Relaxed structures: IrSi on amorphous HfO2

The learned potential PET-MAD made the oxide and the electrode by melting and quenching. DFT then relaxed the atoms toward forces of 0.1 eV/Å.

A periodic stack of oxide and electrode (Hf42Ir43O84Si43), relaxed in r2SCAN:
212
Lattice="10.5 0 0 0 10.5 0 0 0 27.1161" pbc="T T T"
O 8.676 2.935 0.035
Hf 5.196 0.121 0.051
Hf 3.685 5.494 0.124
O 10.275 9.867 0.077
O 6.87 9.117 0.543
Hf 6.621 6.923 0.734
O 1.112 2.141 1.114
O 10.448 7.565 1.068
O 4.392 9.383 1.343
O 5.347 5.532 1.47
O 0.312 4.585 1.629
O 3.116 4.216 1.736
O 3.093 6.813 1.722
O 1.737 9.769 1.705
O 8.627 0.495 1.81
O 5.742 1.075 1.869
O 8.11 6.233 2.09
Hf 10.18 9.378 2.13
Hf 10.055 6.214 2.452
Hf 6.663 9.685 2.502
Hf 1.605 3.311 2.719
O 6.115 7.723 2.667
Hf 3.19 8.652 2.733
Hf 4.182 5.449 3.143
O 8.497 8.631 3.12
O 0.075 0.312 3.493
Hf 4.617 1.578 3.466
O 0.645 7.692 3.5
O 2.621 1.708 3.589
O 4.946 3.546 3.744
Hf 8.869 1.423 3.788
O 4.865 9.993 3.794
O 10.377 3.05 3.963
Hf 7.466 7.01 4.039
O 7.289 0.28 4.17
O 3.773 7.211 4.211
O 2.407 4.601 4.265
O 9.212 5.816 4.34
O 2.248 9.523 4.439
O 5.911 5.704 4.518
O 7.759 2.994 4.616
Hf 1.307 0.749 5.058
O 5.288 1.675 5.411
Hf 9.301 4.167 5.419
O 6.396 8.135 5.396
Hf 6.032 3.678 5.525
Hf 1.119 8.105 5.46
O 9.711 1.073 5.652
Hf 5.911 10.209 5.695
Hf 4.724 7.121 6.017
O 9.683 8.214 5.966
Hf 2.288 4.658 6.271
O 2.317 6.686 6.319
O 1.991 2.294 6.354
O 7.578 4.896 6.387
O 4.418 4.972 6.385
O 0.365 4.651 6.519
O 1.007 9.907 6.538
O 4.285 9.149 6.571
O 7.442 10.295 6.803
Hf 9.391 9.953 6.883
Si 2.044 2.166 8.031
Si 7.768 4.58 8.07
Si 4.765 4.979 8.137
Ir 9.999 3.532 8.238
Si 4.103 9.149 8.259
Si 8.23 2.017 8.511
Ir 6.049 3.086 8.565
Ir 4.855 7.085 9.061
Si 8.47 8.096 9.247
Ir 3.516 0.668 9.259
Ir 3.331 3.54 9.324
Ir 9.147 5.933 9.375
Ir 8.885 10.407 9.513
Ir 2.454 8.493 9.798
Si 2.888 5.935 9.897
Ir 0.917 1.663 10.017
Si 0.535 9.759 10.111
Si 5.62 0.394 10.18
Si 9.451 3.11 10.408
Ir 6.7 8.824 10.624
Ir 0.766 6.621 10.737
Ir 7.332 1.875 10.767
Si 5.759 4.177 10.776
Si 4.427 8.21 11.195
Si 8.111 6.737 11.268
Si 2.808 10.325 11.344
Si 2.239 2.767 11.594
Ir 4.625 2.208 11.705
Ir 8.053 4.421 11.736
Ir 5.796 6.373 11.738
Ir 9.318 8.783 11.694
Si 9.325 0.763 11.761
Ir 3.406 4.773 11.931
Si 1.021 4.97 12.401
Ir 10.498 2.797 12.579
Si 0.929 8.037 12.646
Ir 0.89 10.419 12.682
Si 7.231 9.573 12.807
Ir 4.687 10.011 12.767
Si 6.658 2.727 12.887
Ir 9.591 6.391 13.188
Si 4.495 5.975 13.736
Si 7.31 6.07 13.687
Ir 8.079 1.048 13.775
Si 4.051 1.885 13.947
Ir 2.224 6.528 13.931
Ir 5.989 8.045 14.203
Si 3.616 8.419 14.308
Si 1.437 2.267 14.432
Ir 8.104 3.833 14.378
Ir 8.775 8.784 14.693
Ir 2.758 0.146 14.838
Si 5.976 0.192 14.792
Ir 0.361 4.474 14.803
Ir 3.26 3.973 14.884
Si 0.519 9.602 14.957
Ir 5.86 5.555 15.584
Si 8.836 0.314 15.932
Si 9.583 2.958 16.056
Si 6.584 3.337 16.063
Si 1.816 5.649 16.137
Ir 8.729 5.715 16.245
Si 7.239 7.57 16.155
Ir 0.549 1.1 16.309
Ir 4.854 1.79 16.282
Ir 1.844 8.067 16.305
Si 10.051 7.637 16.388
Ir 4.52 9.299 16.487
Si 4.531 7.031 16.983
Ir 6.85 10.398 17.12
Si 3.182 3.478 17.2
Si 2.557 10.336 17.288
Ir 0.893 3.645 17.867
Ir 8.227 3.416 17.97
Ir 5.362 4.135 18.126
Ir 2.887 5.803 18.24
Si 10.068 1.746 18.347
Si 6.515 1.855 18.282
Ir 6.47 7.973 18.297
Ir 0.334 9.729 18.332
Si 7.548 5.743 18.364
Ir 9.351 7.254 18.71
Si 1.325 7.618 18.657
Si 8.453 9.549 18.677
Si 0.319 5.472 19.096
Si 5.088 6.196 19.252
O 5.791 1.416 19.805
Hf 4.422 2.949 20.263
O 8.293 10.22 20.267
O 0.304 5.092 20.749
O 5.963 8.708 20.718
Hf 1.29 3.22 20.841
O 3.008 4.331 20.898
O 4.928 6.415 20.898
O 2.856 1.756 20.962
Hf 10.241 10.279 21.01
Hf 6.483 0.033 21.156
O 10.478 1.765 21.295
O 7.284 5.637 21.647
O 1.62 9.735 21.559
Hf 9.235 6.036 21.729
O 5.297 3.749 21.833
O 9.929 8.274 21.932
Hf 6.356 7.439 22.211
O 7.288 1.563 22.341
O 8.997 3.869 22.326
Hf 3.952 5.37 22.367
O 4.997 0.421 22.537
Hf 3.056 0.375 22.557
Hf 1.354 8.067 22.728
Hf 7.077 3.561 22.756
O 2.239 6.286 22.762
O 1.1 3.457 22.913
O 7.119 9.424 22.956
O 9.758 0.218 23.071
Hf 9.892 2.322 23.383
O 8.082 7.106 23.421
O 3.075 8.956 23.435
O 10.375 6.105 23.471
O 4.926 6.966 23.51
Hf 8.992 8.948 23.926
O 3.415 4.329 23.994
O 2.667 1.411 24.131
Hf 6.616 0.681 24.205
O 5.569 2.497 24.41
O 7.177 4.699 24.388
Hf 1.408 4.981 24.351
O 0.535 8.647 24.397
O 8.088 2.304 24.509
O 10.088 3.889 24.88
Hf 8.836 5.867 25.024
Hf 3.925 8.169 25.127
Hf 3.705 2.752 25.237
O 8.18 10.251 25.222
O 5.183 9.822 25.265
O 2.487 6.621 25.646
O 9.132 7.747 25.672
O 0.134 1.541 25.979
Hf 6.903 3.51 26.029
O 2.129 3.904 26.131
O 0.17 5.751 26.16
O 2.379 9.152 26.222
Hf 0.659 7.791 26.302
O 6.69 1.37 26.451
O 4.932 3.971 26.481
O 4.982 7.021 26.509
O 7.588 5.49 26.661
Hf 8.78 0.863 26.816
O 3.536 1.265 26.784
Hf 0.154 3.528 26.881
Hf 1.645 0.408 27.093

A periodic stack of oxide and electrode (Hf42Ir43O84Si43), relaxed in r2SCAN:
212
Lattice="10.5 0 0 0 10.5 0 0 0 26.8558" pbc="T T T"
O 0.9 0.501 0.036
Hf 7.571 6.383 0.131
O 9.366 7.653 0.121
O 4.798 0.864 0.189
O 6.825 8.341 0.643
Hf 7.354 10.313 0.556
Hf 2.331 7.234 0.876
O 7.121 1.854 1.015
O 0.915 5.733 1.044
O 4.653 3.248 1.439
O 3.571 8.99 1.386
Hf 0.763 1.962 1.48
O 3.993 6.484 1.639
O 8.908 9.906 1.612
O 2.713 0.931 1.732
O 9.592 3.101 1.825
O 8.784 6.011 2.009
O 6.308 6.311 2.05
Hf 5.322 8.116 2.035
O 1.103 8.513 1.986
Hf 9.646 8.034 2.071
O 6.088 10.136 2.179
Hf 4.66 1.314 2.327
O 1.439 3.387 2.722
Hf 4.676 4.869 2.741
Hf 7.895 2.632 2.817
O 6.62 4.094 2.942
Hf 0.003 4.892 2.873
O 0.553 0.74 3.062
Hf 2.065 9.802 3.21
O 2.832 5.268 3.524
O 0.152 6.828 3.646
O 8.287 8.14 3.611
O 6.208 1.475 3.812
Hf 7.463 5.85 3.764
O 3.88 0.037 3.949
O 8.633 1.109 3.889
O 4.024 2.705 3.903
O 8.827 4.221 4.049
O 5.729 8.334 4.009
Hf 7.263 10.01 4.135
O 2.967 8.129 4.225
Hf 2.258 3.403 4.634
O 5.538 5.576 4.604
O 0.71 9.441 4.732
Hf 10.299 0.758 5.013
O 0.617 4.654 4.959
Hf 2.234 6.414 5.159
Hf 4.814 1.358 5.424
O 1.515 1.761 5.364
Hf 9.814 7.92 5.366
O 8.566 6.292 5.489
Hf 4.402 8.848 5.499
O 8.804 9.738 5.527
O 6.041 10.223 5.69
O 3.127 4.707 5.964
Hf 9.365 4.49 6.198
O 9.431 2.325 6.331
O 0.814 7.085 6.277
O 7.323 4.163 6.499
Hf 5.15 4.779 6.5
O 3.68 7.215 6.52
O 5.033 2.826 6.581
O 3.589 10.468 6.589
Ir 8.94 9.598 7.696
Si 9.029 1.512 7.78
Si 7.415 4.464 8.225
Ir 8.613 6.582 8.163
Si 7.03 8.337 8.198
Si 3.742 7.02 8.276
Si 3.388 10.409 8.323
Ir 5.926 6.225 8.617
Si 1.256 3.498 8.662
Si 0.015 8.062 8.676
Ir 3.593 4.586 8.983
Ir 5.08 9.008 9.19
Ir 0.454 5.58 9.281
Ir 7.585 2.42 9.413
Ir 2.784 1.933 9.472
Ir 2.192 8.407 9.458
Si 5.96 0.668 9.61
Ir 10.408 1.813 9.638
Si 8.617 0.057 9.8
Si 5.466 3.533 9.96
Si 1.453 0.042 10.12
Si 9.612 3.899 10.382
Si 8.763 6.359 10.458
Si 2.512 5.919 10.589
Ir 4.946 5.682 11.165
Ir 0.278 7.577 11.212
Ir 1.328 3.819 11.288
Ir 7.555 4.499 11.297
Si 5.114 8.072 11.374
Ir 3.594 10.251 11.396
Ir 6.981 9.789 11.455
Ir 5.665 1.796 11.656
Si 3.36 2.258 11.678
Ir 10.006 10.435 11.729
Si 8.837 8.431 12.098
Ir 2.969 7.611 12.226
Ir 7.042 6.995 12.403
Si 1.549 9.451 12.426
Si 0.093 2.064 12.482
Si 1.059 5.824 12.735
Si 4.508 4.324 13.037
Si 7.415 0.911 13.142
Ir 9.948 4.104 13.465
Si 3.068 0.632 13.632
Si 7.736 5.037 13.59
Ir 2.428 3.011 13.738
Ir 9.557 6.974 13.79
Si 6.336 8.629 13.908
Ir 6.307 3.079 14.108
Ir 0.757 0.449 14.203
Ir 5.358 0.343 14.253
Ir 2.923 5.734 14.449
Si 3.31 8.219 14.45
Si 9.749 9.16 14.699
Ir 8.738 1.679 14.94
Si 0.449 2.71 15.113
Si 4.178 2.3 15.214
Si 5.271 5.282 15.245
Si 0.531 5.448 15.278
Ir 7.101 6.746 15.271
Ir 7.645 9.723 15.486
Ir 1.179 7.799 15.561
Ir 8.242 4.135 15.733
Ir 2.878 10.148 15.884
Ir 5.054 8.529 16.03
Si 6.531 1.324 16.129
Ir 2.083 3.987 16.447
Si 3.365 6.838 16.461
Si 0.738 0.241 16.671
Ir 5.851 3.57 16.777
Ir 9.369 6.339 16.883
Ir 9.71 9.047 17.235
Ir 10.225 2.561 17.282
Si 7.382 8.027 17.348
Si 8.761 0.766 17.356
Ir 5.572 6.334 17.609
Ir 3.932 1.763 17.653
Si 7.618 4.919 17.883
Si 0.801 7.431 17.898
Si 4.282 9.912 17.885
Si 0.407 4.875 17.967
Ir 6.706 10.332 18.046
Si 4.054 4.145 18.165
Si 1.777 2.235 18.276
Ir 2.666 6.036 18.492
Si 4.15 7.769 19.013
O 1.724 2.16 20
O 9.01 2.19 20.049
O 6.882 9.841 20.214
Hf 3.716 1.52 20.385
Hf 8.543 4.276 20.482
O 5.626 2.174 20.588
O 4.618 7.738 20.661
Hf 7.413 1.235 20.813
O 5.035 4.97 20.95
O 0.576 10.344 21.034
O 7.696 5.936 21.078
O 3.865 10.296 21.194
Hf 0.085 1.763 21.335
O 2.105 5.149 21.346
O 10.278 3.962 21.438
Hf 5.562 9.357 21.521
Hf 3.676 6.186 21.741
O 10.021 7.014 21.694
O 7.482 3.234 21.892
Hf 5.493 3.632 22.175
Hf 0.403 8.816 22.183
O 8.923 0.926 22.304
O 3.77 2.381 22.282
Hf 0.568 5.473 22.517
O 2.01 7.505 22.522
O 6.415 0.421 22.602
Hf 8.131 6.885 22.717
O 6.412 8.12 22.9
O 1.016 1.942 23.179
O 9.092 8.722 23.211
O 3.869 4.649 23.265
O 9.076 5.248 23.453
O 6.354 4.987 23.712
O 4.255 7.066 23.78
Hf 2.734 2.912 23.879
Hf 7.818 0.834 24.033
O 1.345 4.422 24.143
O 0.954 9.414 24.055
Hf 2.454 7.869 24.538
O 9.152 2.429 24.592
O 6.619 2.353 24.743
Hf 7.981 4.077 24.664
O 0.456 6.832 24.671
Hf 5.833 8.358 24.835
Hf 4.716 5.364 25.001
O 7.855 7.343 25.007
O 2.551 1.279 25.124
Hf 0.371 1.361 25.111
Hf 9.755 8.46 25.15
O 3.974 9.219 25.186
O 6.799 10.063 25.375
O 9.285 10.491 25.371
O 4.054 3.483 25.494
O 2.739 6.199 25.884
Hf 0.59 5.063 25.96
O 9.075 5.032 26.129
O 5.576 6.829 26.083
O 6.563 4.534 26.307
O 1.77 8.61 26.333
O 0.733 3.047 26.383
Hf 5.589 2.673 26.53
Hf 2.915 10.418 26.626

A periodic stack of oxide and electrode (Hf42Ir43O84Si43), relaxed in r2SCAN:
212
Lattice="10.5 0 0 0 10.5 0 0 0 27.024" pbc="T T T"
Hf 2.853 9.904 0.03
O 1.127 0.44 0.127
Hf 0.819 4.153 0.379
O 7.555 2.776 0.665
Hf 5.975 9.321 0.753
O 9.529 5.546 0.866
O 6.87 5.282 0.996
O 10.073 2.811 1.235
O 1.649 6.029 1.181
O 4.261 0.023 1.343
O 4.533 2.674 1.299
Hf 10.144 0.691 1.499
O 4.212 6.037 1.482
O 7.372 7.753 1.534
O 9.831 9.116 1.651
Hf 6.279 1.627 1.774
O 2.206 8.861 1.793
O 2.166 3.677 1.878
Hf 8.433 4.113 1.978
Hf 0.562 7.607 2.05
O 7.194 10.307 2.108
O 5.1 8.39 2.38
Hf 6.011 6.477 2.518
O 1.3 1.016 2.615
Hf 3.174 2.042 2.913
Hf 2.885 5.327 3.003
O 7.771 2.374 3.094
Hf 8.196 9.038 3.313
O 7.196 5.042 3.423
O 5.152 1.427 3.503
Hf 3.506 8.721 3.48
O 9.553 0.237 3.604
O 9.767 4.476 3.591
O 1.957 7.249 3.596
O 9.665 7.425 3.647
O 3.856 3.748 3.848
O 4.444 6.519 4.031
O 3.098 0.146 4.128
O 7.068 7.536 4.202
Hf 0.921 0.523 4.579
O 1.802 2.479 4.667
Hf 8.432 5.956 4.724
O 1.826 5.1 4.818
O 7.25 10.331 4.795
Hf 8.211 1.634 4.866
Hf 5.145 0.521 5.25
O 4.759 8.954 5.211
O 0.998 9.128 5.249
Hf 0.126 3.859 5.334
O 10.109 1.791 5.596
O 8.453 3.793 5.721
Hf 1.119 7.141 5.654
O 6.513 2.056 5.916
Hf 3.213 3.587 5.855
O 10.087 5.842 5.891
Hf 5.217 7.019 5.92
O 3.961 1.825 6.21
O 4.795 4.814 6.199
O 7.018 6.007 6.24
O 3.069 7.066 6.363
Hf 6.591 4.008 6.673
O 1.512 3.928 7.109
Si 2.892 7.157 8.056
Si 1.518 4.852 8.536
Ir 0.592 7.058 8.509
Si 7.238 1.817 8.602
Ir 4.958 7.843 8.884
Si 4.273 10.137 9.149
Si 6.515 6.122 9.183
Si 10.298 9.206 9.166
Ir 6.309 3.768 9.279
Ir 3.727 5.363 9.427
Ir 8.593 0.278 9.493
Si 0.283 1.547 9.635
Ir 8.29 7.781 9.601
Ir 2.175 9.042 9.601
Ir 9.129 3.313 9.697
Ir 2.579 1.242 9.798
Si 9.553 5.699 9.826
Si 4.07 3.052 9.873
Si 6.601 9.36 10.18
Ir 5.686 1.199 10.574
Ir 1.537 3.674 10.647
Si 2.236 6.873 10.591
Si 7.906 1.859 11.229
Ir 0.097 10.28 11.393
Ir 6.722 5.301 11.458
Si 4.979 6.795 11.461
Si 9.565 8.041 11.496
Ir 4.574 9.148 11.574
Si 9.859 3.867 11.836
Ir 0.426 6.035 11.837
Si 2.508 10.382 11.818
Ir 3.551 2.326 12.136
Ir 7.147 8.14 12.352
Si 1.054 1.999 12.476
Si 5.43 3.591 12.636
Si 5.283 0.684 12.84
Ir 3.049 6.816 12.831
Si 2.236 4.597 12.908
Ir 9.207 1.841 13.122
Si 9.163 9.87 13.399
Si 7.851 5.842 13.5
Si 1.218 8.138 13.6
Ir 5.299 5.613 13.759
Ir 9.452 7.507 13.812
Ir 1.193 0.011 13.904
Si 5.311 8.863 13.874
Ir 7.27 3.612 14.132
Ir 9.953 4.562 14.139
Ir 7.014 10.477 14.367
Ir 1.978 2.939 14.549
Ir 4.939 1.988 14.888
Ir 3.147 8.774 14.921
Ir 6.987 7.569 15.14
Si 3.111 0.641 15.243
Ir 2.735 5.62 15.357
Si 4.583 7.007 15.505
Si 0.331 6.27 15.621
Ir 9.48 0.675 15.698
Si 10.363 2.857 15.671
Si 6.567 5.151 15.805
Si 7.511 2.03 15.868
Ir 0.396 8.636 15.947
Si 8.497 9.074 16.148
Si 3.768 3.678 16.224
Si 5.639 0.434 16.527
Ir 1.333 0.794 16.756
Ir 4.949 8.724 17.116
Si 2.463 9.29 17.181
Ir 1.427 3.596 17.386
Ir 9.129 7.018 17.352
Si 9.726 4.638 17.507
Ir 4.69 5.735 17.595
Si 2.2 5.752 17.699
Si 6.727 7.078 17.652
Ir 3.832 1.887 17.764
Ir 7.422 4.751 17.896
Si 9.047 0.673 18.113
Ir 6.873 1.709 18.155
Ir 7.388 9.377 18.251
Ir 1.196 7.775 18.513
Si 5.244 3.635 18.561
Si 3.581 7.562 18.712
Si 5.087 10.497 18.914
Si 1.858 2.075 19.06
Si 9.417 8.674 19.148
Ir 0.552 0.097 19.211
O 4.784 3.942 20.188
O 0.927 6.422 20.345
O 4.087 7.718 20.323
O 1.988 2.776 20.724
O 6.879 5.906 20.75
O 9.187 8.175 20.823
Hf 4.825 5.86 21.009
O 9.826 3.652 21.074
Hf 1.155 4.627 21.06
O 6.621 2.42 21.161
Hf 0.825 8.192 21.334
O 0.78 10.17 21.27
Hf 7.891 4.058 21.515
Hf 0.357 1.537 21.643
Hf 4.444 9.332 21.632
O 6.537 9.6 21.624
O 3.736 0.783 21.796
Hf 7.509 7.564 21.849
Hf 4.609 2.761 21.864
O 9.039 1.113 22.047
O 3.046 5.178 21.968
O 2.507 8.612 22.448
Hf 7.162 0.864 22.463
O 5.42 7.36 22.494
O 5.562 4.557 22.609
O 8.335 5.8 22.786
O 0.747 4.697 23.056
O 0.256 7.376 23.182
O 5.486 1.67 23.34
O 7.831 3.246 23.344
O 1.377 1.475 23.445
O 3.464 3.086 23.736
O 7.532 8.281 23.734
O 4.679 9.631 23.723
Hf 3.521 0.895 23.897
Hf 2.54 4.883 24.059
Hf 6.624 4.53 24.347
Hf 9.852 5.793 24.287
O 7.662 0.409 24.397
Hf 1.637 8.357 24.373
O 3.175 6.866 24.545
Hf 5.597 8.023 24.546
O 10.48 9.783 24.5
O 2.384 10.086 24.965
Hf 8.697 9.326 25.194
Hf 0.534 1.225 25.31
O 9.607 2.523 25.355
O 8.345 4.989 25.416
O 6.086 6.232 25.352
O 0.958 5.321 25.505
O 5.946 3.172 25.593
O 9.387 7.375 25.584
O 3.906 1.083 25.905
Hf 7.738 1.88 25.867
O 3.525 4.835 25.971
O 1.822 2.816 26.185
O 6.995 8.5 26.169
Hf 4.052 2.941 26.442
O 1.773 8.081 26.426
O 4.428 8.377 26.521
O 9.091 0.35 26.619
Hf 7.855 6.496 26.787
Hf 3.193 6.647 26.79
O 6.385 0.66 26.931

A periodic stack of oxide and electrode (Hf42Ir43O84Si43), relaxed in r2SCAN:
212
Lattice="10.5 0 0 0 10.5 0 0 0 26.6356" pbc="T T T"
O 4.197 0.636 0.297
Hf 5.353 4.726 0.302
Hf 2.761 2.153 0.368
Hf 3.176 7.304 0.465
Hf 7.075 7.448 0.558
O 0.892 1.524 0.691
O 6.798 0.177 0.962
O 8.952 6.38 0.997
O 5.151 8.081 1.111
O 8.628 3.164 1.239
O 1.411 6.536 1.362
O 0.383 9.586 1.385
Hf 6.902 2.107 1.738
O 3.961 5.696 1.681
O 6.664 5.679 1.732
O 2.86 8.868 1.835
Hf 8.903 9.865 1.789
Hf 4.677 9.937 1.888
O 2.667 3.3 2.131
O 5.251 3.401 2.118
Hf 8.764 4.915 2.335
O 7.649 8.381 2.428
O 0.17 4.105 2.569
Hf 2.053 5.214 2.671
O 3.056 0.722 2.83
O 8.382 1.047 2.804
Hf 1.452 9.907 3.133
O 5.609 1.101 3.164
Hf 5.472 5.315 3.382
Hf 3.97 2.446 3.616
O 7.332 4.078 3.57
O 9.803 9.445 3.667
O 4.901 9.25 3.799
O 9.058 6.168 3.923
O 0.613 1.153 3.953
O 3.496 6.033 4.103
Hf 0.573 3.107 4.344
Hf 7.951 7.845 4.329
O 6.114 6.911 4.447
O 1.022 5.367 4.475
Hf 9.022 0.716 4.731
O 2.578 3.417 4.739
O 5.209 3.891 4.798
O 2.076 8.816 4.864
O 9.217 2.804 4.96
Hf 3.991 7.862 4.998
O 7.572 9.66 5.046
Hf 5.787 0.112 5.054
O 7.188 1.526 5.425
O 4.301 1.465 5.591
Hf 7.122 3.517 5.615
Hf 9.891 5.749 5.801
O 9.372 7.738 5.948
Hf 2.545 5.19 6.104
O 10.161 0.03 6.343
O 8.121 5.044 6.295
O 4.982 9.176 6.317
O 0.512 3.969 6.4
O 3.769 6.759 6.61
Hf 0.579 8.559 6.583
O 1.092 6.617 6.686
Si 4.228 2.054 7.185
Si 9.632 0.271 7.955
Si 5.207 9.259 8.007
Si 0.782 3.802 8.079
Ir 3.09 3.89 8.306
Si 2.199 1.733 8.543
Ir 7.576 9.628 8.493
Ir 5.662 2.984 8.717
Ir 4.269 7.171 8.727
Ir 8.231 2.045 8.751
Ir 3.998 0.423 9.04
Si 6.551 7.505 9.122
Si 7.439 4.352 9.171
Si 2.658 8.87 9.225
Ir 0.146 9.018 9.207
Si 6.394 0.828 9.452
Ir 0.19 1.634 9.535
Ir 9.774 4.46 9.611
Si 2.908 5.679 9.937
Si 10.237 6.796 9.887
Si 8.515 8.613 10.321
Si 4.223 3.544 10.606
Ir 7.903 6.238 10.62
Ir 2.486 1.834 11.051
Si 8.436 2.277 11.137
Si 0.897 10.322 11.097
Si 0.844 3.494 11.187
Ir 5.421 7.711 11.257
Ir 5.123 1.189 11.385
Ir 6.499 3.879 11.456
Ir 1.194 5.736 11.47
Ir 3.224 9.525 11.491
Ir 4.058 5.372 12.157
Ir 9.286 4.315 12.291
Ir 0.495 8.335 12.307
Ir 10.373 1.571 12.381
Si 2.79 7.424 12.474
Ir 7.858 8.398 12.478
Si 6.434 5.954 12.656
Si 5.682 9.677 12.683
Ir 7.596 0.739 12.818
Si 9.334 6.622 12.911
Si 2.466 0.615 13.112
Si 5.802 2.371 13.272
Ir 3.45 2.829 13.422
Si 2.158 4.816 13.506
Si 9.593 10.004 13.471
Ir 7.633 3.451 14.1
Si 10.21 3.139 14.254
Ir 3.799 9.334 14.292
Ir 0.168 5.42 14.465
Si 1.212 8.701 14.571
Ir 7.519 6.354 14.727
Ir 3.215 6.679 14.822
Ir 1.163 1.352 14.961
Ir 6.909 9.356 15.003
Si 3.638 1.078 15.121
Si 5.417 7.319 15.134
Si 7.391 1.16 15.232
Si 3.805 4.437 15.269
Ir 5.37 2.717 15.656
Ir 9.653 10.099 15.847
Si 7.481 4.491 16.167
Ir 9.116 2.522 16.287
Ir 0.369 7.473 16.394
Si 8.505 8.176 16.498
Si 4.626 9.588 16.46
Si 10.077 4.817 16.747
Ir 1.905 5.02 16.66
Si 1.71 2.724 16.871
Si 2.588 7.408 17.114
Ir 6.257 7.997 17.367
Ir 3.758 1.221 17.471
Si 4.103 3.605 17.696
Ir 8.438 6.186 17.719
Ir 0.526 0.951 17.836
Si 6.011 1.654 17.755
Ir 4.298 5.945 17.776
Ir 7.672 0.073 17.86
Si 0.966 9.11 17.998
Ir 6.505 3.909 18.142
Si 9.041 1.987 18.492
Ir 3.56 9.106 18.566
Si 6.345 6.181 18.915
Si 5.934 9.501 19.062
Si 2.372 0.594 19.234
O 0.157 8.68 19.509
Hf 9.708 10.392 20.01
O 9.025 2.275 20.137
Hf 3.561 6.176 20.193
O 1.401 5.752 20.368
O 5.745 6.316 20.524
Hf 6.982 2.061 20.558
Hf 10.179 6.913 20.562
O 3.417 8.13 20.624
O 5.982 9.217 20.716
O 2.61 0.816 20.909
O 5.209 1.243 20.958
O 3.304 4.24 21.025
O 8.334 7.647 21.188
O 8.121 0.125 21.299
O 6.155 3.778 21.33
Hf 4.108 9.854 21.51
Hf 1.249 4.136 21.63
O 9.384 5.295 21.65
O 0.175 0.477 21.724
Hf 7.28 5.563 21.708
Hf 4.343 2.811 22.022
O 0.559 7.707 22.091
Hf 7.244 8.897 22.268
O 10.273 3.044 22.602
O 7.316 2.042 22.682
Hf 9.175 1.254 22.899
O 2.39 2.898 22.928
Hf 1.791 0.842 23.035
O 6.602 6.998 22.99
O 2.499 9.419 23.048
O 3.953 0.96 23.13
O 5.228 9.168 23.198
O 1.226 5.207 23.259
O 3.492 6.551 23.346
O 7.604 4.644 23.532
Hf 1.685 7.532 23.671
O 8.27 9.965 23.747
O 4.878 3.71 23.764
Hf 9.592 4.697 23.823
O 0.134 0.737 24.287
O 9.803 6.673 24.316
Hf 6.694 2.958 24.394
Hf 5.176 7.215 24.422
O 8.805 2.617 24.739
Hf 2.815 4.574 24.68
Hf 4.324 10.35 24.841
O 6.088 0.973 24.89
O 2.412 0.619 25.244
O 0.875 8.492 25.442
O 3.665 8.453 25.408
O 1.802 6.215 25.516
O 6.277 8.709 25.514
Hf 7.544 10.234 25.591
O 1.503 3.295 25.672
O 4.159 5.904 25.729
O 6.515 6.099 25.799
O 9.919 4.713 25.878
O 3.896 3.519 26.148
Hf 0.631 10.352 26.057
Hf 10.369 6.739 26.199
Hf 9.992 2.764 26.417
O 9.198 0.649 26.547
O 6.533 3.13 26.458
O 8.646 8.68 26.606
